Relaxed surfaces of Al7P5Se3 (P3m1)

Miller indices refer to the conventional cell with roughly a = 7.7 Å, c = 6.3 Å. A slab's termination, or an adsorbate's site, needn't be the most stable one. Unless it was free, the lattice is the bulk crystal's, which may come from another functional.

A (10-10) slab (14 Al, 10 P and 6 Se atoms), relaxed in r2SCAN+rVV10 with the first 15 atoms held:
30
Lattice="6.3527 0 0 0 7.7054 0 0 0 25.0082" pbc="T T F"
Al 3.149 3.853 10.167
Se 5.615 3.853 10.151
Al 3.16 0 10.253
P 5.559 0 10.253
Al 0.053 1.926 11.365
P 2.418 1.943 11.375
Al 0.053 5.78 11.365
P 2.418 5.763 11.375
Se 5.615 1.838 13.641
Al 3.149 1.852 13.633
Al 3.149 5.854 13.633
Se 5.615 5.868 13.641
P 2.297 0 14.702
Al 0.053 3.853 14.703
P 2.418 3.853 14.683
Se 5.731 1.967 6.779
Se 5.731 5.738 6.779
Al 3.555 2.009 7.459
Al 3.555 5.697 7.459
Al 6.338 0 7.942
P 2.425 0 7.99
P 2.292 3.853 7.984
Al 2.992 0 16.917
P 5.517 3.853 16.893
Al 3.077 3.853 16.98
Al 0.388 1.955 17.522
Al 0.388 5.75 17.522
Se 5.423 0 17.594
P 2.507 1.929 18.201
P 2.507 5.777 18.201

A (11-20) slab (21 Al, 15 P and 9 Se atoms), relaxed in r2SCAN+rVV10:
45
Lattice="6.3527 0 0 0 13.3462 0 0 0 25.5109" pbc="T T F"
Se 5.55 1.097 6.581
P 2.42 12.13 6.855
Al 0.273 12.603 7.447
Al 3.42 0.76 7.472
Se 5.634 4.539 8.695
P 2.444 8.782 8.736
Al 3.039 11.05 8.848
P 2.268 2.207 8.851
P 5.482 11.168 8.948
Al 3.461 4.11 9.299
Al 0.328 9.193 9.381
Al 6.34 5.505 10.722
Al 3.05 1.134 10.782
Se 5.532 1.194 10.753
P 2.375 5.581 10.781
Al 3.071 7.888 10.814
P 2.341 12.226 10.835
Se 5.548 7.803 10.912
Al 6.325 12.274 10.882
P 2.342 2.249 12.755
Al 6.323 2.289 12.755
Al 3.111 4.508 12.755
P 5.515 4.506 12.755
P 2.27 8.867 12.755
Al 3.046 11.029 12.755
Se 5.524 11.02 12.755
Se 5.548 7.803 14.599
Al 6.325 12.274 14.629
Al 3.05 1.134 14.729
P 2.375 5.581 14.73
Al 3.071 7.888 14.697
P 2.341 12.226 14.676
Se 5.532 1.194 14.758
Al 6.34 5.505 14.789
Al 0.328 9.193 16.13
Al 3.461 4.11 16.212
P 5.482 11.168 16.563
P 2.268 2.207 16.66
Al 3.039 11.05 16.663
Se 5.634 4.539 16.816
P 2.444 8.782 16.775
Al 3.42 0.76 18.039
Al 0.273 12.603 18.064
P 2.42 12.13 18.656
Se 5.55 1.097 18.93

A (01-11) slab (21 Al, 15 P and 9 Se atoms), relaxed in r2SCAN+rVV10 with the first 20 atoms held:
45
Lattice="7.7054 0 0 -3.8527 9.2134 0 0 0 28.4406" pbc="T T F"
Al 3.853 1.195 11.561
Se -2.015 9.095 11.721
Se 2.015 9.095 11.721
Al 0 4.878 12.33
Al 3.853 4.948 12.278
P 0 2.742 13.187
P 3.853 2.812 13.288
Al -1.927 7.991 13.863
Al 1.927 7.991 13.863
P 3.853 6.602 14.016
Se 0 6.567 14.127
Al 1.852 2.555 14.542
Al 5.854 2.555 14.542
P 1.943 0.416 15.569
P 5.763 0.416 15.569
Al 3.853 5.575 16.162
Se 1.838 4.261 16.322
Se 5.868 4.261 16.322
Al 3.853 0.045 16.931
Al 0 0.115 16.88
Se 2.127 4.676 7.333
Se 5.578 4.676 7.333
Al 0 5.626 7.393
P 0 7.626 8.401
P 3.853 7.83 8.451
Se 0 2.213 9.115
Al -2.004 6.623 9.086
Al 2.004 6.623 9.086
P 3.853 1.942 9.378
Al 2.076 3.416 9.433
Al 5.629 3.416 9.433
Al 0 0.091 10.15
P -1.916 5.193 11.004
P 1.916 5.193 11.004
P 3.853 7.16 17.94
P 0 7.318 18.182
Al 2.02 3.061 18.401
Al 5.685 3.061 18.401
P 0 1.814 18.7
Se 3.853 1.575 18.788
Al -1.864 6.275 18.841
Al 1.864 6.275 18.841
Al 0 3.793 20.111
P 2.136 4.511 20.269
P 5.57 4.511 20.269

A (21-30) slab (35 Al, 25 P and 15 Se atoms), relaxed in r2SCAN+rVV10 with the first 30 atoms held:
75
Lattice="6.3527 0 0 0 20.3867 0 0 0 25.7046" pbc="T T F"
Se 5.615 9.499 10.647
Al 3.149 9.493 10.662
Al 3.149 19.574 10.76
Se 5.615 19.558 10.763
Al 0.053 7.28 11.163
P 2.418 7.293 11.178
P 2.297 17.474 11.164
Al 3.16 13.106 12.004
P 5.559 13.106 12.004
Al 3.149 2.969 12.07
Se 5.615 2.979 12.082
Al 0.053 0.728 12.426
P 2.418 0.734 12.407
Al 0.053 10.922 12.425
P 2.418 10.903 12.428
Al 3.149 16.774 13.184
Se 5.615 16.78 13.169
Al 3.149 6.468 13.282
Se 5.615 6.452 13.285
P 2.297 4.369 13.686
Al 0.053 14.561 13.685
P 2.418 14.574 13.7
Al 3.16 0 14.527
P 5.559 0 14.527
Al 3.149 10.25 14.592
Se 5.615 10.26 14.604
Al 0.053 8.009 14.948
P 2.418 8.015 14.929
Al 0.053 18.203 14.947
P 2.418 18.184 14.951
Se 5.611 8.64 6.481
P 5.629 18.952 6.879
P 2.482 6.445 7.222
P 2.451 16.539 7.278
Al 3.489 8.516 7.448
Al 3.453 18.569 7.504
Al 0.323 7.015 7.711
Al 0.331 17.157 7.874
Se 5.693 12.398 7.978
Se 5.647 2.259 8.058
Al 3.332 2.067 8.588
P 2.331 10.158 8.56
Al 3.518 12.117 8.646
Al 6.341 20.33 8.604
P 2.381 20.362 8.586
Al 3.15 5.914 9.396
P 5.563 5.86 9.453
Al 3.113 16.058 9.509
Se 5.588 15.974 9.596
Al 0.03 13.686 9.828
Al 0.047 3.685 9.928
P 2.415 3.699 9.908
P 2.416 13.796 9.859
Se 5.591 3.619 15.689
Al 3.119 3.705 15.781
Se 5.627 13.71 15.812
Al 3.126 13.829 15.888
P 2.419 1.472 16.211
P 2.349 11.646 16.243
Al 0.041 1.374 16.349
Al 0.357 5.262 16.959
P 5.529 7.297 17.027
Al 0.366 15.489 16.97
Al 3.082 7.217 17.109
Se 5.608 17.556 17.146
Al 3.052 17.503 17.2
P 2.488 5.008 17.628
P 2.491 15.237 17.631
Al 3.428 10.505 17.91
Al 3.439 0.224 17.976
Al 0.314 9.022 18.214
Se 5.629 0.841 18.474
Se 5.571 10.982 18.724
P 2.461 8.648 18.865
P 2.357 18.882 18.856

A (21-30) slab (35 Al, 25 P and 15 Se atoms), relaxed in r2SCAN+rVV10 with the first 30 atoms held:
75
Lattice="6.3527 0 0 0 20.3867 0 0 0 25.7046" pbc="T T F"
Se 5.615 9.499 10.647
Al 3.149 9.493 10.662
Al 3.149 19.574 10.76
Se 5.615 19.558 10.763
Al 0.053 7.28 11.163
P 2.418 7.293 11.178
P 2.297 17.474 11.164
Al 3.16 13.106 12.004
P 5.559 13.106 12.004
Al 3.149 2.969 12.07
Se 5.615 2.979 12.082
Al 0.053 0.728 12.426
P 2.418 0.734 12.407
Al 0.053 10.922 12.425
P 2.418 10.903 12.428
Al 3.149 16.774 13.184
Se 5.615 16.78 13.169
Al 3.149 6.468 13.282
Se 5.615 6.452 13.285
P 2.297 4.369 13.686
Al 0.053 14.561 13.685
P 2.418 14.574 13.7
Al 3.16 0 14.527
P 5.559 0 14.527
Al 3.149 10.25 14.592
Se 5.615 10.26 14.604
Al 0.053 8.009 14.948
P 2.418 8.015 14.929
Al 0.053 18.203 14.947
P 2.418 18.184 14.951
Se 5.607 8.64 6.49
P 5.62 18.953 6.882
P 2.476 6.44 7.225
P 2.446 16.544 7.28
Al 3.483 8.51 7.451
Al 3.443 18.578 7.509
Al 0.318 7.01 7.714
Al 0.324 17.16 7.872
Se 5.691 12.393 7.981
Se 5.651 2.263 8.053
Al 3.308 2.094 8.515
P 2.326 10.156 8.562
Al 3.514 12.114 8.644
Al 6.339 20.338 8.603
P 2.381 20.368 8.596
Al 3.143 5.904 9.399
P 5.558 5.86 9.458
Al 3.111 16.057 9.508
Se 5.586 15.974 9.599
Al 0.029 13.687 9.826
Al 0.046 3.682 9.924
P 2.414 3.691 9.911
P 2.415 13.795 9.86
Se 5.592 3.62 15.692
Al 3.118 3.711 15.779
Se 5.627 13.706 15.813
Al 3.125 13.827 15.887
P 2.42 1.474 16.211
P 2.347 11.646 16.244
Al 0.041 1.377 16.344
Al 0.358 5.264 16.961
P 5.53 7.299 17.028
Al 0.366 15.482 16.969
Al 3.082 7.218 17.109
Se 5.608 17.55 17.146
Al 3.054 17.497 17.193
P 2.49 5.009 17.631
P 2.491 15.235 17.633
Al 3.426 10.506 17.912
Al 3.447 0.233 17.971
Al 0.316 9.025 18.21
Se 5.639 0.834 18.473
Se 5.571 10.985 18.719
P 2.461 8.648 18.867
P 2.375 18.884 18.861
